Relaxed surfaces of SnCa6O8 (Fm-3m)

Miller indices refer to the conventional cell with roughly a = 9.6 Å. A slab's termination, or an adsorbate's site, needn't be the most stable one. Unless it was free, the lattice is the bulk crystal's, which may come from another functional.

A (311) slab (48 Ca, 64 O and 8 Sn atoms), relaxed in r2SCAN with the first 46 atoms held:
120
Lattice="11.6619 0 0 3.8873 12.8927 0 0 0 26.5039" pbc="T T F"
O 4.973 0.054 11.182
O 6.058 3.653 11.182
O 6.916 6.5 11.182
O 8.001 10.099 11.182
Ca 0.972 1.465 11.816
Ca 6.803 1.465 11.816
Ca 1.944 4.688 11.816
Sn 7.775 4.688 11.816
Ca 2.915 7.911 11.816
Ca 8.746 7.911 11.816
Ca 3.887 11.135 11.816
Sn 9.718 11.135 11.816
O 8.633 2.877 12.45
O 9.491 5.724 12.45
O 3.887 5.86 12.534
O 10.577 9.323 12.45
O 11.435 12.17 12.45
O 5.831 12.307 12.534
O 2.802 2.671 12.786
O 4.746 9.118 12.786
Ca 3.887 0.586 13.252
Ca 4.859 3.809 13.252
Ca 10.69 3.809 13.252
Ca 5.831 7.032 13.252
Ca 6.803 10.256 13.252
Ca 12.634 10.256 13.252
O 6.916 4.947 13.718
O 8.86 11.393 13.718
O 5.831 1.758 13.97
O 7.775 8.204 13.97
O 11.889 1.895 14.053
O 12.747 4.742 14.053
O 13.832 8.341 14.053
O 14.691 11.188 14.053
Sn 1.944 2.93 14.687
Ca 7.775 2.93 14.687
Ca 2.915 6.153 14.687
Ca 8.746 6.153 14.687
Sn 3.887 9.377 14.687
Ca 9.718 9.377 14.687
Ca 4.859 12.6 14.687
Ca 10.69 12.6 14.687
O 2.802 1.118 15.321
O 3.66 3.965 15.321
O 4.746 7.565 15.321
O 5.604 10.412 15.321
Ca 5.399 7.262 7.603
Ca 3.302 0.801 7.655
Ca 10.898 7.301 7.652
O 7.347 8.102 7.798
O 5.12 1.761 7.974
O 11.918 5.49 8.313
O 12.761 8.225 8.316
O 10.99 1.854 8.405
O 5.994 5.362 8.36
O 7.914 11.795 8.355
O 13.905 11.801 8.419
Ca 6.562 3.137 8.854
Ca 12.619 3.26 8.927
Ca 8.449 9.714 8.895
Ca 14.576 9.777 8.918
Ca 9.829 12.858 8.981
Sn 11.543 0.045 9.055
Ca 7.856 6.344 9.065
Sn 13.557 6.487 9.082
O 3.704 7.463 9.234
O 1.768 1.008 9.378
O 2.711 4.726 9.597
O 9.845 7.583 9.576
O 4.685 11.157 9.621
O 7.705 1.216 9.784
O 8.71 4.434 9.933
O 10.587 10.821 9.904
Ca 9.635 2.333 10.241
Ca 4.844 5.445 10.284
Ca 6.774 11.991 10.32
Ca 12.617 12.099 10.316
Ca 11.644 8.865 10.416
Ca 10.706 5.547 10.466
O 10.787 0.31 10.947
O 12.758 6.768 10.93
O 11.715 3.55 11.07
O 13.635 9.918 11.066
O 9.686 4.159 15.436
O 11.62 10.528 15.437
O 8.669 0.961 15.566
O 10.61 7.401 15.563
Ca 11.643 5.255 16.041
Ca 12.689 8.548 16.092
Ca 4.847 1.937 16.216
Ca 6.772 8.482 16.185
Ca 13.657 11.79 16.181
Ca 10.757 1.996 16.264
O 1.024 3.235 16.574
O 2.99 9.595 16.596
O 3.963 12.885 16.715
O 6.171 0.164 16.88
O 13.486 6.49 16.943
O 8.107 6.612 16.907
O 6.821 3.003 17.199
O 8.843 9.426 17.193
Ca 2.812 4.343 17.442
Sn 9.78 7.611 17.403
Sn 7.897 1.15 17.464
Ca 4.721 10.884 17.533
Ca 2.116 0.972 17.635
Ca 8.773 4.414 17.582
Ca 4.149 7.474 17.618
Ca 10.747 10.935 17.582
O 9.364 2.348 18.096
O 3.788 2.493 18.147
O 5.761 8.931 18.145
O 12.431 12.248 18.089
O 10.587 5.878 18.185
O 11.393 8.625 18.192
O 6.397 11.911 18.547
O 4.232 5.527 18.684
Ca 5.378 3.716 18.871
Ca 12.432 6.824 18.857
Ca 7.378 10.133 18.888
